Relaxed structures from a DFT study of these cases, among others:
- the reaction Ga* + F* + CH3OH(g) → Ga(OCH3)* + HF(g) at a top Ga atom (originally bonded to 5 F) on GaF3(01-12) at its fivefold site
- the reaction Ga(OCH3)* + 2 F* → Ga vacancy + GaF2(OCH3)(g) at a top Ga atom (originally bonded to 5 F) on GaF3(01-12) at its fivefold site
- the reaction Ga* + 3 F* → Ga vacancy + GaF3(g) at a top Ga atom (originally bonded to 5 F) on GaF3(01-12) at its fivefold site
- the reaction Ga* + 3 F* + CH3OH(g) → Ga vacancy + GaF2(OCH3)(g) + HF(g) at a top Ga atom (originally bonded to 5 F) on GaF3(01-12) at its fivefold site
- the vacancy left by removing a top Ga atom (originally bonded to 5 F) and 3 F on GaF3(01-12) at its fivefold site
- the etch reaction GaF3(s) + CH3OH(g) → GaF2(OCH3)(g) + HF(g) of bulk GaF3 (R-3c)
- gaseous GaF2(OCH3)
- the reaction Ga* + F* + Si(CH3)3(OCH3)(g) → Ga(OCH3)* + SiF(CH3)3(g) at a top Ga atom (originally bonded to 5 F) on GaF3(01-12) at its fivefold site

They can include metastable forms and reference structures, such as a clean host or a free molecule. Learned potentials proposed many of the starting structures, and made any amorphous part.

A slab (CF143Ga48H3O), relaxed in r2SCAN+rVV10 with the first 56 atoms held:
196
Lattice="14.2072 0 0 0.9766 14.1736 0 0 0 30" pbc="T T F"
F 6.819 0.623 6
F 13.922 0.623 6
F 3.511 4.167 6.001
F 10.614 4.166 6
F 7.306 7.71 6
F 14.411 7.71 6
F 3.999 11.253 6
F 11.103 11.253 6
F 2.131 0.551 7.268
F 9.235 0.551 7.268
F 4.355 1.89 7.332
F 11.459 1.89 7.331
F 5.927 4.095 7.269
F 13.031 4.095 7.268
F 1.047 5.433 7.332
F 8.151 5.433 7.331
F 2.62 7.638 7.269
F 9.723 7.638 7.268
F 4.843 8.977 7.332
F 11.947 8.977 7.331
F 6.415 11.182 7.269
F 13.519 11.181 7.269
F 1.536 12.52 7.332
F 8.639 12.52 7.331
Ga 0.254 0.226 7.605
Ga 7.357 0.226 7.605
Ga 4.05 3.77 7.606
Ga 11.153 3.77 7.605
Ga 0.742 7.313 7.606
Ga 7.846 7.313 7.605
Ga 4.538 10.857 7.606
Ga 11.642 10.857 7.605
Ga 3.792 0.278 8.02
Ga 10.896 0.278 8.02
Ga 0.484 3.821 8.02
Ga 7.588 3.821 8.02
Ga 4.28 7.365 8.02
Ga 11.384 7.365 8.02
Ga 0.973 10.908 8.02
Ga 8.076 10.908 8.02
F 7.137 2.047 8.249
F 14.241 2.047 8.249
F 2.252 3.317 8.225
F 9.355 3.317 8.225
F 3.829 5.591 8.25
F 10.933 5.591 8.249
F 6.048 6.86 8.226
F 13.151 6.86 8.225
F 7.626 9.134 8.249
F 14.729 9.134 8.25
F 2.74 10.403 8.226
F 9.844 10.403 8.225
F 4.318 12.678 8.249
F 11.421 12.678 8.249
F 6.536 13.947 8.225
F 13.639 13.947 8.225
F 4.572 3.444 9.464
F 11.674 3.446 9.466
F 1.259 6.992 9.467
F 8.369 6.991 9.465
F 5.059 10.535 9.467
F 12.166 10.534 9.465
F 1.75 14.078 9.47
F 8.856 14.078 9.466
F 3.422 0.875 9.712
F 10.527 0.877 9.712
F 7.216 4.421 9.711
F 14.32 4.419 9.712
F 3.912 7.97 9.708
F 11.009 7.968 9.708
F 7.706 11.509 9.711
F 14.818 11.496 9.719
F 5.772 0.884 10.861
F 12.877 0.882 10.866
F 1.014 2.24 10.886
F 8.119 2.242 10.876
F 2.462 4.425 10.857
F 9.565 4.428 10.863
F 4.815 5.781 10.863
F 11.91 5.784 10.868
F 6.262 7.975 10.851
F 13.361 7.972 10.864
F 1.508 9.325 10.878
F 8.609 9.33 10.873
F 2.951 11.507 10.88
F 10.057 11.519 10.858
F 5.301 12.869 10.878
F 12.406 12.871 10.874
Ga 0.473 0.46 11.227
Ga 7.576 0.466 11.219
Ga 4.266 4.008 11.216
Ga 11.37 4.009 11.219
Ga 0.96 7.552 11.224
Ga 8.061 7.554 11.217
Ga 4.758 11.092 11.222
Ga 11.86 11.097 11.218
Ga 4.03 0.469 11.482
Ga 11.134 0.471 11.482
Ga 0.72 4.016 11.482
Ga 7.822 4.016 11.481
Ga 4.519 7.553 11.474
Ga 11.615 7.559 11.472
Ga 1.211 11.09 11.502
Ga 8.316 11.102 11.48
F 2.223 0.046 11.827
F 9.324 0.05 11.826
F 3.735 2.299 11.838
F 10.839 2.299 11.84
F 6.014 3.593 11.826
F 13.118 3.595 11.828
F 0.424 5.845 11.843
F 7.527 5.845 11.837
F 2.712 7.121 11.807
F 9.806 7.14 11.826
F 4.231 9.38 11.842
F 11.321 9.389 11.832
F 6.508 10.68 11.828
F 13.605 10.681 11.837
F 0.918 12.92 11.846
F 8.021 12.93 11.841
F 0.111 1.09 12.997
F 7.21 1.102 12.989
F 3.899 4.647 12.983
F 11.002 4.64 12.99
F 0.599 8.198 12.99
F 7.705 8.195 12.991
F 4.388 11.727 12.992
F 11.494 11.736 12.988
F 4.571 0.13 13.236
F 11.672 0.128 13.237
F 1.267 3.7 13.24
F 8.358 3.675 13.237
F 5.103 7.204 13.211
F 12.124 7.204 13.224
F 8.864 10.761 13.234
F 1.722 10.716 13.267
F 3.01 8.117 14.318
F 9.585 1.026 14.444
F 13.375 4.557 14.447
F 12.427 9.514 14.443
F 6.777 11.663 14.426
F 2.482 0.991 14.464
F 4.845 2.438 14.469
F 11.955 2.434 14.487
F 6.269 4.556 14.457
F 1.575 6.013 14.528
F 8.632 5.984 14.469
F 10.065 8.098 14.516
F 5.371 9.53 14.48
F 13.864 11.621 14.522
F 2.018 13.034 14.463
F 9.151 13.07 14.482
Ga 0.678 0.658 14.688
Ga 7.787 0.695 14.678
Ga 4.464 4.237 14.676
Ga 11.574 4.232 14.681
Ga 1.193 7.829 14.685
Ga 8.254 7.78 14.686
Ga 4.981 11.331 14.676
Ga 12.057 11.311 14.676
Ga 4.285 0.676 15.099
Ga 11.382 0.668 15.098
Ga 0.969 4.231 15.098
Ga 8.071 4.219 15.097
Ga 11.885 7.747 15.089
Ga 4.753 7.768 15.053
Ga 1.467 11.239 15.149
Ga 8.567 11.308 15.091
F 13.713 7.269 15.283
F 6.143 0.246 15.37
F 13.232 0.239 15.382
F 0.532 2.358 15.414
F 7.625 2.369 15.439
F 2.824 3.793 15.384
F 9.925 3.785 15.371
F 4.315 5.917 15.416
F 11.405 5.903 15.444
F 6.606 7.345 15.387
F 8.103 9.46 15.433
F 3.359 10.883 15.402
F 10.418 10.864 15.385
F 4.83 13.001 15.444
F 11.894 12.991 15.428
O 1.07 9.404 15.659
F 3.945 1.248 16.707
F 11.007 1.219 16.705
F 0.588 4.775 16.709
F 7.714 4.797 16.7
F 4.314 8.307 16.656
F 11.638 8.339 16.711
F 8.189 11.864 16.695
F 1.181 11.98 16.714
C 1.082 9.163 17.114
H 0.677 8.168 17.301
H 2.107 9.236 17.474
H 14.657 9.907 17.587

A slab (CF143Ga48H3O), relaxed in r2SCAN+rVV10 with the first 56 atoms held:
196
Lattice="14.2072 0 0 0.9766 14.1736 0 0 0 30" pbc="T T F"
F 6.819 0.623 6
F 13.922 0.623 6
F 3.511 4.167 6.001
F 10.614 4.166 6
F 7.306 7.71 6
F 14.411 7.71 6
F 3.999 11.253 6
F 11.103 11.253 6
F 2.131 0.551 7.268
F 9.235 0.551 7.268
F 4.355 1.89 7.332
F 11.459 1.89 7.331
F 5.927 4.095 7.269
F 13.031 4.095 7.268
F 1.047 5.433 7.332
F 8.151 5.433 7.331
F 2.62 7.638 7.269
F 9.723 7.638 7.268
F 4.843 8.977 7.332
F 11.947 8.977 7.331
F 6.415 11.182 7.269
F 13.519 11.181 7.269
F 1.536 12.52 7.332
F 8.639 12.52 7.331
Ga 0.254 0.226 7.605
Ga 7.357 0.226 7.605
Ga 4.05 3.77 7.606
Ga 11.153 3.77 7.605
Ga 0.742 7.313 7.606
Ga 7.846 7.313 7.605
Ga 4.538 10.857 7.606
Ga 11.642 10.857 7.605
Ga 3.792 0.278 8.02
Ga 10.896 0.278 8.02
Ga 0.484 3.821 8.02
Ga 7.588 3.821 8.02
Ga 4.28 7.365 8.02
Ga 11.384 7.365 8.02
Ga 0.973 10.908 8.02
Ga 8.076 10.908 8.02
F 7.137 2.047 8.249
F 14.241 2.047 8.249
F 2.252 3.317 8.225
F 9.355 3.317 8.225
F 3.829 5.591 8.25
F 10.933 5.591 8.249
F 6.048 6.86 8.226
F 13.151 6.86 8.225
F 7.626 9.134 8.249
F 14.729 9.134 8.25
F 2.74 10.403 8.226
F 9.844 10.403 8.225
F 4.318 12.678 8.249
F 11.421 12.678 8.249
F 6.536 13.947 8.225
F 13.639 13.947 8.225
F 4.572 3.448 9.466
F 11.675 3.448 9.466
F 1.261 6.995 9.471
F 8.367 6.991 9.467
F 5.06 10.534 9.466
F 12.163 10.532 9.465
F 1.753 14.075 9.462
F 8.855 14.076 9.465
F 3.421 0.878 9.711
F 10.522 0.878 9.71
F 7.218 4.421 9.711
F 14.317 4.423 9.709
F 3.911 7.963 9.712
F 11.025 7.957 9.718
F 7.705 11.506 9.711
F 14.806 11.507 9.71
F 5.771 0.886 10.861
F 12.872 0.886 10.855
F 1.015 2.241 10.862
F 8.119 2.24 10.873
F 2.463 4.429 10.858
F 9.567 4.427 10.86
F 4.811 5.786 10.878
F 11.923 5.784 10.885
F 6.26 7.968 10.87
F 13.366 7.974 10.869
F 1.501 9.327 10.887
F 8.61 9.326 10.875
F 2.952 11.518 10.854
F 10.054 11.51 10.859
F 5.301 12.873 10.873
F 12.401 12.871 10.871
Ga 0.47 0.468 11.213
Ga 7.574 0.465 11.218
Ga 4.266 4.01 11.219
Ga 11.37 4.009 11.219
Ga 0.959 7.552 11.231
Ga 8.068 7.55 11.222
Ga 4.754 11.097 11.218
Ga 11.859 11.093 11.218
Ga 4.028 0.472 11.48
Ga 11.131 0.47 11.478
Ga 0.719 4.013 11.474
Ga 7.825 4.013 11.481
Ga 4.514 7.559 11.484
Ga 11.63 7.554 11.499
Ga 1.209 11.106 11.478
Ga 8.312 11.099 11.481
F 9.322 0.05 11.826
F 2.218 0.052 11.824
F 3.734 2.3 11.839
F 10.836 2.299 11.839
F 6.015 3.593 11.825
F 13.118 3.59 11.825
F 0.426 5.838 11.839
F 7.534 5.841 11.841
F 2.706 7.14 11.833
F 9.82 7.13 11.825
F 4.22 9.389 11.839
F 11.332 9.384 11.849
F 6.503 10.68 11.826
F 13.606 10.683 11.827
F 0.911 12.935 11.832
F 8.019 12.928 11.839
F 0.103 1.105 12.979
F 7.21 1.1 12.988
F 3.899 4.643 12.989
F 11.003 4.647 12.989
F 0.58 8.174 13.008
F 7.704 8.182 12.99
F 4.392 11.734 12.988
F 11.485 11.737 12.983
F 4.569 0.13 13.234
F 11.668 0.127 13.233
F 1.256 3.652 13.224
F 8.363 3.668 13.234
F 5.029 7.218 13.245
F 1.759 10.779 13.224
F 8.851 10.759 13.236
F 12.207 7.216 13.254
F 2.485 1.028 14.446
F 6.277 4.561 14.442
F 10.096 8.079 14.398
F 13.866 11.678 14.425
F 9.584 1.015 14.46
F 4.865 2.434 14.473
F 11.959 2.434 14.462
F 13.373 4.556 14.461
F 1.521 5.953 14.459
F 8.659 5.968 14.488
F 2.924 8.059 14.523
F 5.316 9.518 14.479
F 12.452 9.542 14.51
F 6.762 11.629 14.459
F 2.054 13.078 14.454
F 9.138 13.064 14.473
Ga 0.683 0.695 14.667
Ga 7.781 0.686 14.677
Ga 4.477 4.231 14.676
Ga 11.568 4.228 14.679
Ga 1.101 7.768 14.717
Ga 8.299 7.773 14.676
Ga 4.958 11.321 14.681
Ga 12.068 11.338 14.67
Ga 4.283 0.675 15.095
Ga 11.39 0.677 15.093
Ga 0.975 4.209 15.077
Ga 8.072 4.21 15.097
Ga 4.76 7.753 15.106
Ga 11.906 7.753 15.123
Ga 1.462 11.332 15.084
Ga 8.569 11.297 15.098
F 6.632 7.337 15.349
F 6.136 0.236 15.371
F 13.245 0.239 15.358
F 0.518 2.362 15.426
F 7.619 2.359 15.433
F 2.831 3.777 15.363
F 9.924 3.764 15.369
F 8.143 9.443 15.439
F 1.029 9.513 15.411
F 3.316 10.893 15.386
F 10.425 10.888 15.371
F 4.811 13 15.434
F 11.91 13.006 15.442
F 4.327 5.896 15.451
F 11.407 5.887 15.457
O 13.738 7.37 15.625
F 3.925 1.243 16.699
F 11.051 1.252 16.701
F 0.628 4.712 16.713
F 7.702 4.763 16.705
F 4.438 8.312 16.723
F 11.324 8.316 16.68
F 1.086 11.919 16.682
F 8.205 11.866 16.701
C 13.948 7.427 17.083
H 0.737 7.043 17.299
H 13.832 8.452 17.427
H 13.217 6.779 17.555

A slab (CF143Ga48H3O), relaxed in r2SCAN+rVV10 with the first 56 atoms held:
196
Lattice="14.2072 0 0 0.9766 14.1736 0 0 0 30" pbc="T T F"
F 6.819 0.623 6
F 13.922 0.623 6
F 3.511 4.167 6.001
F 10.614 4.166 6
F 7.306 7.71 6
F 14.411 7.71 6
F 3.999 11.253 6
F 11.103 11.253 6
F 2.131 0.551 7.268
F 9.235 0.551 7.268
F 4.355 1.89 7.332
F 11.459 1.89 7.331
F 5.927 4.095 7.269
F 13.031 4.095 7.268
F 1.047 5.433 7.332
F 8.151 5.433 7.331
F 2.62 7.638 7.269
F 9.723 7.638 7.268
F 4.843 8.977 7.332
F 11.947 8.977 7.331
F 6.415 11.182 7.269
F 13.519 11.181 7.269
F 1.536 12.52 7.332
F 8.639 12.52 7.331
Ga 0.254 0.226 7.605
Ga 7.357 0.226 7.605
Ga 4.05 3.77 7.606
Ga 11.153 3.77 7.605
Ga 0.742 7.313 7.606
Ga 7.846 7.313 7.605
Ga 4.538 10.857 7.606
Ga 11.642 10.857 7.605
Ga 3.792 0.278 8.02
Ga 10.896 0.278 8.02
Ga 0.484 3.821 8.02
Ga 7.588 3.821 8.02
Ga 4.28 7.365 8.02
Ga 11.384 7.365 8.02
Ga 0.973 10.908 8.02
Ga 8.076 10.908 8.02
F 7.137 2.047 8.249
F 14.241 2.047 8.249
F 2.252 3.317 8.225
F 9.355 3.317 8.225
F 3.829 5.591 8.25
F 10.933 5.591 8.249
F 6.048 6.86 8.226
F 13.151 6.86 8.225
F 7.626 9.134 8.249
F 14.729 9.134 8.25
F 2.74 10.403 8.226
F 9.844 10.403 8.225
F 4.318 12.678 8.249
F 11.421 12.678 8.249
F 6.536 13.947 8.225
F 13.639 13.947 8.225
F 4.585 3.424 9.451
F 11.673 3.451 9.47
F 1.223 7.021 9.492
F 8.372 6.995 9.474
F 5.067 10.54 9.46
F 12.157 10.538 9.469
F 1.751 14.076 9.463
F 8.853 14.074 9.467
F 3.419 0.867 9.715
F 10.519 0.879 9.711
F 7.23 4.416 9.715
F 14.312 4.419 9.706
F 3.92 7.991 9.693
F 11.025 7.956 9.72
F 7.702 11.504 9.713
F 14.809 11.499 9.714
F 2.473 4.402 10.834
F 4.848 5.761 10.829
F 5.765 0.871 10.868
F 12.866 0.894 10.855
F 1.017 2.237 10.858
F 8.122 2.235 10.877
F 9.575 4.43 10.873
F 11.918 5.792 10.896
F 6.273 7.956 10.855
F 13.362 7.986 10.927
F 1.512 9.325 10.931
F 8.605 9.323 10.894
F 2.954 11.511 10.867
F 10.044 11.515 10.858
F 5.29 12.86 10.899
F 12.394 12.877 10.881
Ga 0.463 0.47 11.213
Ga 7.572 0.461 11.218
Ga 4.277 4 11.193
Ga 11.38 4.014 11.226
Ga 8.068 7.544 11.237
Ga 4.753 11.083 11.216
Ga 11.85 11.099 11.222
Ga 0.96 7.548 11.296
Ga 4.517 7.531 11.44
Ga 4.019 0.464 11.486
Ga 11.127 0.478 11.481
Ga 0.726 4.01 11.464
Ga 7.834 4.007 11.488
Ga 11.621 7.566 11.504
Ga 1.2 11.104 11.484
Ga 8.308 11.098 11.482
F 2.732 7.024 11.711
F 2.209 0.054 11.834
F 9.319 0.052 11.831
F 3.743 2.294 11.839
F 10.835 2.306 11.845
F 6.023 3.579 11.818
F 13.123 3.58 11.826
F 0.41 5.814 11.841
F 4.271 9.364 11.813
F 11.306 9.395 11.846
F 6.502 10.68 11.831
F 13.593 10.69 11.83
F 0.899 12.943 11.822
F 8.018 12.926 11.846
F 7.538 5.833 11.851
F 9.812 7.144 11.854
F 0.094 1.128 12.98
F 7.196 1.097 12.99
F 3.919 4.643 12.96
F 11.021 4.657 13.003
F 7.691 8.182 13.021
F 4.374 11.659 13.019
F 11.448 11.746 12.985
F 0.658 8.1 13.074
F 4.541 0.085 13.242
F 11.669 0.148 13.241
F 1.292 3.659 13.21
F 8.392 3.655 13.239
F 5.105 7.166 13.182
F 1.738 10.852 13.238
F 12.122 7.231 13.28
F 8.82 10.753 13.251
F 3.039 8.349 13.844
F 9.571 1.012 14.432
F 4.887 2.379 14.406
F 6.301 4.485 14.414
F 13.421 4.583 14.435
F 1.685 5.985 14.403
F 13.807 11.723 14.401
F 2.478 1.039 14.463
F 11.957 2.465 14.496
F 8.513 5.981 14.506
F 12.412 9.552 14.463
F 6.694 11.567 14.46
F 9.111 13.05 14.479
F 2.008 13.132 14.483
Ga 4.505 4.165 14.622
Ga 7.773 0.677 14.674
Ga 0.662 0.757 14.677
Ga 11.613 4.267 14.688
Ga 8.171 7.771 14.742
F 10.017 8.014 14.663
Ga 4.887 11.336 14.735
Ga 12.021 11.34 14.676
Ga 1.443 7.834 14.816
Ga 4.483 7.706 14.933
F 5.185 9.502 14.904
Ga 1.029 4.284 15.036
Ga 4.276 0.669 15.093
Ga 11.369 0.689 15.096
Ga 8.082 4.186 15.106
Ga 11.984 7.767 15.136
Ga 8.524 11.29 15.098
Ga 1.377 11.387 15.085
F 2.872 3.752 15.344
F 6.13 0.223 15.372
F 13.227 0.302 15.387
F 0.533 2.431 15.426
F 9.946 3.842 15.378
F 4.413 5.832 15.406
F 6.419 7.426 15.4
F 13.874 7.374 15.36
F 0.976 9.565 15.359
F 10.38 10.88 15.385
F 3.232 10.98 15.446
F 11.872 13.014 15.443
F 7.639 2.339 15.457
F 11.518 5.912 15.502
F 8.045 9.453 15.473
F 4.802 13.014 15.484
O 2.96 7.813 16.102
F 3.954 1.289 16.688
F 10.98 1.256 16.695
F 7.683 4.741 16.711
F 0.739 4.843 16.665
F 11.688 8.365 16.742
F 8.147 11.858 16.701
F 0.987 11.959 16.687
H 2.556 6.204 17.38
C 2.876 7.244 17.431
H 3.85 7.316 17.911
H 2.152 7.828 17.998
